Relaxed surfaces of NiAu3Al8 (Pm-3m)

Miller indices refer to the conventional cell with roughly a = 5.9 Å. A slab's termination, or an adsorbate's site, needn't be the most stable one. Unless it was free, the lattice is the bulk crystal's, which may come from another functional.

A (111) slab (24 Al, 9 Au and 3 Ni atoms), relaxed in RPBE:
36
Lattice="8.5015 0 0 4.2507 7.3625 0 0 0 23.1773" pbc="T T F"
Al 0 0 7.49
Al 6.502 3.754 7.518
Al 10.501 3.754 7.518
Al 8.501 7.217 7.518
Au 2.142 1.237 8.133
Au 6.359 1.237 8.133
Au 4.251 4.889 8.133
Ni 8.501 4.908 8.215
Al 8.501 2.557 8.922
Al 6.465 6.084 8.922
Al 10.538 6.084 8.922
Al 4.251 2.454 9.094
Al 8.501 4.908 10.62
Al 2.24 1.293 10.79
Al 6.261 1.293 10.79
Al 4.251 4.776 10.79
Ni 4.251 2.454 11.589
Au 8.501 2.454 11.589
Au 6.376 6.135 11.589
Au 10.627 6.135 11.589
Al 4.251 0.133 12.388
Al 2.24 3.615 12.388
Al 6.261 3.615 12.388
Al 0 0 12.557
Al 4.251 2.454 14.084
Al 8.501 2.352 14.256
Al 6.287 6.187 14.256
Al 10.716 6.187 14.256
Ni 0 0 14.963
Au 4.251 0.019 15.044
Au 2.142 3.672 15.044
Au 6.359 3.672 15.044
Al 1.999 1.154 15.66
Al 6.502 1.154 15.66
Al 8.501 4.908 15.688
Al 4.251 5.054 15.66

A (111) slab with H added as an adsorbate (24 Al, 9 Au, 1 H and 3 Ni atoms), relaxed in RPBE with the first 20 atoms held:
37
Lattice="8.5015 0 0 4.2507 7.3625 0 0 0 23.1773" pbc="T T F"
Al 0 0 6.24
Al 6.502 3.754 6.268
Al 10.501 3.754 6.268
Al 8.501 7.217 6.268
Au 2.142 1.237 6.883
Au 6.359 1.237 6.883
Au 4.251 4.889 6.883
Ni 8.501 4.908 6.965
Al 8.501 2.557 7.672
Al 6.465 6.084 7.672
Al 10.538 6.084 7.672
Al 4.251 2.454 7.844
Al 8.501 4.908 9.37
Al 2.24 1.293 9.54
Al 6.261 1.293 9.54
Al 4.251 4.776 9.54
Ni 4.251 2.454 10.339
Au 8.501 2.454 10.339
Au 6.376 6.135 10.339
Au 10.627 6.135 10.339
Al 4.254 0.124 11.141
Al 2.235 3.622 11.141
Al 6.267 3.618 11.149
Al 12.749 7.361 11.373
Al 4.234 2.444 12.822
Al 8.48 2.364 12.978
Al 6.288 6.162 12.978
Al 10.694 6.174 13.025
Au 4.216 0.001 13.799
Au 2.109 3.65 13.799
Au 6.346 3.664 13.801
Ni 12.746 7.359 13.833
Al 2.004 1.157 14.416
Al 6.439 1.165 14.383
Al 8.48 4.896 14.444
Al 4.229 4.994 14.383
H 0.56 0.323 15.294

A (111) slab with H added as an adsorbate (24 Al, 9 Au, 1 H and 3 Ni atoms), relaxed in RPBE with the first 20 atoms held:
37
Lattice="8.5015 0 0 4.2507 7.3625 0 0 0 23.1773" pbc="T T F"
Al 0 0 6.24
Al 6.502 3.754 6.268
Al 10.501 3.754 6.268
Al 8.501 7.217 6.268
Au 2.142 1.237 6.883
Au 6.359 1.237 6.883
Au 4.251 4.889 6.883
Ni 8.501 4.908 6.965
Al 8.501 2.557 7.672
Al 6.465 6.084 7.672
Al 10.538 6.084 7.672
Al 4.251 2.454 7.844
Al 8.501 4.908 9.37
Al 2.24 1.293 9.54
Al 6.261 1.293 9.54
Al 4.251 4.776 9.54
Ni 4.251 2.454 10.339
Au 8.501 2.454 10.339
Au 6.376 6.135 10.339
Au 10.627 6.135 10.339
Al 4.251 0.129 11.123
Al 2.237 3.617 11.123
Al 6.264 3.617 11.123
Al 0 0 11.307
Al 4.251 2.454 12.846
Al 8.501 2.402 13.037
Al 6.331 6.162 13.037
Al 10.672 6.162 13.037
Ni 0 0 13.7
Au 4.251 0.003 13.761
Au 2.128 3.68 13.761
Au 6.373 3.68 13.761
Al 2.017 1.165 14.331
Al 6.484 1.165 14.331
Al 4.251 5.033 14.331
Al 8.501 4.908 14.75
H 8.501 4.908 16.355

A (111) slab with CO added as an adsorbate (24 Al, 9 Au, 1 C, 3 Ni and 1 O atoms), relaxed in RPBE with the first 20 atoms held:
38
Lattice="8.5015 0 0 4.2507 7.3625 0 0 0 23.1773" pbc="T T F"
Al 0 0 6.24
Al 6.502 3.754 6.268
Al 10.501 3.754 6.268
Al 8.501 7.217 6.268
Au 2.142 1.237 6.883
Au 6.359 1.237 6.883
Au 4.251 4.889 6.883
Ni 8.501 4.908 6.965
Al 8.501 2.557 7.672
Al 6.465 6.084 7.672
Al 10.538 6.084 7.672
Al 4.251 2.454 7.844
Al 8.501 4.908 9.37
Al 2.24 1.293 9.54
Al 6.261 1.293 9.54
Al 4.251 4.776 9.54
Ni 4.251 2.454 10.339
Au 8.501 2.454 10.339
Au 6.376 6.135 10.339
Au 10.627 6.135 10.339
Al 4.251 0.128 11.122
Al 2.238 3.617 11.124
Al 6.266 3.617 11.122
Al 0.002 -0.001 11.403
Al 4.254 2.453 12.775
Al 8.505 2.373 12.987
Al 6.31 6.174 12.984
Al 10.7 6.173 12.987
Au 2.129 3.68 13.781
Au 6.38 3.68 13.778
Au 8.505 7.361 13.777
Ni 4.255 7.361 13.978
Al 2.105 1.211 14.357
Al 6.405 1.211 14.357
Al 4.255 4.936 14.357
Al 8.505 4.907 14.435
C 0.006 0.001 15.761
O 0.007 0 16.934
